Relaxed structures: I41/amd ScVO4(101) on P42/mnm TiO2(110)

2 cells of ScVO4(101) on 3 of TiO2(110), with [010] along [1-10]; the film is strained by −2.8% and −4.2% in the plane and +5.8% along its normal. The learned potential PET-MAD placed the film on the substrate, for up to three pairs of terminations. DFT then relaxed up to 6 Å on each side of the interface, with the rest of the substrate held and the rest of the film rigid, and the same atoms of each slab alone.

The interface (136 O, 16 Sc, 36 Ti and 16 V atoms), relaxed in r2SCAN+rVV10:
204
Lattice="0 6.4877 0 -8.8722 0 0 0 0 51.2" pbc="T T F"
O -8.862 6.484 6.624
O -5.905 6.484 6.624
O -2.947 6.484 6.624
Ti -7.375 0.003 7.686
Ti -4.418 0.003 7.686
Ti -1.461 0.003 7.686
O -7.389 2.026 7.752
O -4.431 2.026 7.752
O -1.474 2.026 7.752
O -7.388 4.46 7.758
O -4.43 4.46 7.758
O -1.473 4.46 7.758
Ti -8.869 3.245 8.079
Ti -5.911 3.245 8.079
Ti -2.954 3.245 8.079
O -5.915 0.003 9.162
O -2.957 0.003 9.162
O 0 0.003 9.162
O -5.915 3.242 9.877
O -2.957 3.242 9.877
O 0 3.242 9.877
Ti -8.861 6.487 11.014
Ti -5.903 6.487 11.014
Ti -2.946 6.487 11.014
O -7.394 1.298 11.123
O -4.436 1.298 11.123
O -1.479 1.298 11.123
O -7.394 5.187 11.123
O -4.437 5.187 11.123
O -1.48 5.187 11.123
Ti -7.394 3.243 11.235
Ti -4.437 3.243 11.235
Ti -1.479 3.243 11.235
O -5.915 3.244 12.411
O -2.957 3.244 12.411
O 0 3.244 12.411
O -5.915 0 13.115
O -2.957 0 13.115
O 0 0 13.115
Ti -7.394 0 14.385
Ti -4.436 0 14.385
Ti -1.479 0 14.385
O -7.394 1.974 14.385
O -4.436 1.974 14.385
O -1.479 1.974 14.385
Ti -5.915 3.244 14.385
Ti -2.957 3.244 14.385
Ti 0 3.244 14.385
O -7.394 4.514 14.385
O -4.436 4.514 14.385
O -1.479 4.514 14.385
O -5.915 0 15.655
O -2.957 0 15.655
O 0 0 15.655
O -5.915 3.244 16.359
O -2.957 3.244 16.359
O 0 3.244 16.359
Ti -5.915 0 17.628
Ti -2.957 0 17.628
Ti 0 0 17.628
O -7.394 1.27 17.628
O -4.436 1.27 17.628
O -1.479 1.27 17.628
Ti -7.394 3.244 17.628
Ti -4.436 3.244 17.628
Ti -1.479 3.244 17.628
O -7.394 5.218 17.628
O -4.436 5.218 17.628
O -1.479 5.218 17.628
O -5.915 3.244 18.898
O -2.957 3.244 18.898
O 0 3.244 18.898
O -5.915 0 19.602
O -2.957 0 19.602
O 0 0 19.602
Ti -1.48 6.487 20.708
O -1.484 4.524 20.848
Ti -7.316 0.002 20.905
O -7.409 1.96 20.903
O -4.422 1.958 20.89
O -1.474 1.952 20.901
Ti -2.967 3.237 20.901
Ti -0.002 3.264 20.882
O -7.395 4.523 20.85
O -4.426 4.523 20.855
Ti -4.51 6.472 20.908
Ti -5.918 3.241 20.969
O -5.912 6.483 22.135
O -2.954 6.443 22.178
O -0.012 6.418 22.169
O -8.86 3.341 22.817
O -5.89 3.307 22.832
O -2.973 3.298 22.834
Ti -8.843 6.487 23.948
Ti -2.991 0.054 23.959
O -1.466 1.279 24.114
O -7.448 1.243 24.231
Ti -1.444 3.181 24.158
Ti -7.429 3.275 24.2
Ti -4.374 3.313 24.234
O -4.386 1.255 24.319
O -7.365 5.27 24.322
O -4.452 5.291 24.355
O -1.488 5.361 24.55
Ti -5.933 0.032 24.647
O -5.906 3.077 25.322
O -0.005 3.292 25.303
O -2.894 3.379 25.335
O -6.122 0.149 26.464
Sc -1.789 4.934 26.806
O -1.998 0.481 26.987
Sc -6.022 2.188 27.207
O -8.67 5.421 27.249
O -6.422 4.124 27.518
O -3.761 5.016 27.489
O -8.027 1.692 27.592
O -4.12 2.07 27.617
O -1.553 3.123 27.626
V -7.118 5.571 27.775
V -2.491 1.793 27.958
V -3.585 5.163 29.144
V -8.003 2.005 29.244
O -1.907 5.271 29.33
O -6.293 2.048 29.387
O -7.095 5.597 29.511
O -2.525 1.746 29.724
O -4.503 6.455 29.843
O -8.778 3.371 29.901
O -4.371 3.914 30.022
O -0.008 0.809 30.082
Sc -4.548 1.925 30.563
Sc -0.199 5.3 30.58
Sc -1.251 2.024 31.344
Sc -5.675 5.257 31.257
O -5.841 0.73 31.936
O -1.414 4 31.919
O -1.417 0.059 32.004
O -5.872 3.298 31.971
O -3.29 2.028 32.192
O -7.712 5.256 32.167
O -8.29 2.033 32.452
O -3.854 5.277 32.452
V -6.666 2.013 32.749
V -2.23 5.257 32.749
V -3.174 2.015 33.913
V -7.61 5.259 33.913
O -1.548 1.993 34.204
O -5.984 5.237 34.204
O -6.526 2.005 34.483
O -2.09 5.249 34.483
O -8.411 0.05 34.724
O -3.952 0.738 34.735
O -3.975 3.293 34.724
O -8.388 3.982 34.735
Sc -8.613 2.012 35.344
Sc -4.177 5.256 35.344
Sc -5.215 2.015 36.126
Sc -0.779 5.259 36.126
O -5.433 0.046 36.731
O -0.977 0.735 36.745
O -0.997 3.289 36.731
O -5.413 3.979 36.745
O -7.299 2.023 36.984
O -2.863 5.267 36.984
O -3.403 2.033 37.257
O -7.839 5.277 37.257
V -1.779 2.013 37.554
V -6.215 5.257 37.554
V -7.159 2.015 38.718
V -2.723 5.259 38.718
O -5.533 1.993 39.009
O -1.097 5.237 39.009
O -1.638 2.005 39.288
O -6.074 5.249 39.288
O -3.513 0.05 39.528
O -7.958 0.735 39.517
O -7.949 3.294 39.528
O -3.522 3.979 39.517
Sc -3.671 2.015 40.214
Sc -8.107 5.259 40.214
Sc -0.375 2.013 40.88
Sc -4.811 5.257 40.88
O -0.531 0.058 41.476
O -4.968 0.722 41.483
O -4.967 3.301 41.476
O -0.532 3.966 41.483
O -2.452 2.013 41.962
O -6.888 5.257 41.962
O -7.539 2.008 42.132
O -3.103 5.251 42.132
V -5.8 2.013 42.22
V -1.364 5.257 42.22
O -5.637 2.015 43.849
V -2.467 2.008 43.764
V -6.903 5.252 43.764
O -1.201 5.259 43.849
Sc -7.78 2.009 44.182
O -0.854 1.992 44.186
O -5.29 5.235 44.186
Sc -3.344 5.253 44.182
O -3.159 0.69 44.539
O -7.595 3.934 44.539
O -7.572 0.086 44.551
O -3.136 3.33 44.551

The strained slab of I41/amd ScVO4(101) alone (64 O, 16 Sc and 16 V atoms), relaxed in r2SCAN+rVV10:
96
Lattice="0 6.4877 0 -8.8722 0 0 0 0 30.72" pbc="T T F"
O -6.228 0.084 6.586
O -1.8 0.7 6.579
O -1.792 3.327 6.586
O -6.237 3.943 6.579
Sc -6.047 2.014 6.89
Sc -1.611 5.258 6.89
O -4.104 2.019 6.999
O -8.54 5.263 6.999
O -8.18 2.01 7.25
O -3.743 5.254 7.25
V -2.474 2.014 7.377
V -6.91 5.258 7.377
V -8.004 2.016 8.879
V -3.568 5.26 8.879
O -6.267 2.021 8.955
O -1.83 5.265 8.955
O -2.465 2.009 9.169
O -6.901 5.253 9.169
O -4.394 0.065 9.622
O -8.818 0.721 9.63
O -8.83 3.308 9.622
O -4.382 3.965 9.63
Sc -4.556 2.014 10.219
Sc -0.12 5.257 10.219
Sc -1.251 2.012 10.9
Sc -5.687 5.256 10.9
O -1.402 0.046 11.583
O -5.859 0.735 11.576
O -5.838 3.29 11.583
O -1.423 3.979 11.576
O -3.261 2.007 11.806
O -7.697 5.25 11.806
O -8.28 2.036 12.082
O -3.844 5.28 12.082
V -6.656 2.016 12.38
V -2.22 5.26 12.38
V -3.163 2.018 13.543
V -7.6 5.262 13.543
O -1.538 1.996 13.835
O -5.974 5.24 13.835
O -6.515 2.008 14.114
O -2.079 5.252 14.114
O -8.4 0.053 14.354
O -3.942 0.741 14.365
O -3.964 3.296 14.354
O -8.378 3.985 14.365
Sc -8.603 2.015 14.974
Sc -4.167 5.259 14.974
Sc -5.205 2.018 15.757
Sc -0.769 5.262 15.757
O -5.423 0.049 16.361
O -0.967 0.738 16.376
O -0.987 3.292 16.361
O -5.403 3.982 16.376
O -7.289 2.026 16.614
O -2.853 5.27 16.614
O -3.393 2.036 16.888
O -7.829 5.28 16.888
V -1.768 2.016 17.185
V -6.205 5.26 17.185
V -7.148 2.018 18.349
V -2.712 5.262 18.349
O -5.523 1.996 18.64
O -1.087 5.24 18.64
O -1.628 2.008 18.919
O -6.064 5.252 18.919
O -7.948 0.738 19.148
O -3.512 3.982 19.148
O -3.503 0.053 19.159
O -7.939 3.297 19.159
Sc -3.661 2.018 19.844
Sc -8.097 5.262 19.844
Sc -0.364 2.016 20.511
Sc -4.801 5.26 20.511
O -0.521 0.061 21.106
O -4.958 0.725 21.114
O -4.957 3.304 21.106
O -0.522 3.969 21.114
O -2.442 2.016 21.593
O -6.878 5.26 21.593
O -7.529 2.011 21.763
O -3.093 5.255 21.763
V -5.79 2.016 21.851
V -1.354 5.26 21.851
V -2.457 2.011 23.394
V -6.893 5.255 23.394
O -5.627 2.018 23.48
O -1.191 5.262 23.48
Sc -7.769 2.012 23.813
O -0.843 1.995 23.817
O -5.28 5.238 23.817
Sc -3.333 5.256 23.813
O -7.562 0.089 24.182
O -3.149 0.693 24.17
O -3.126 3.333 24.182
O -7.585 3.937 24.17
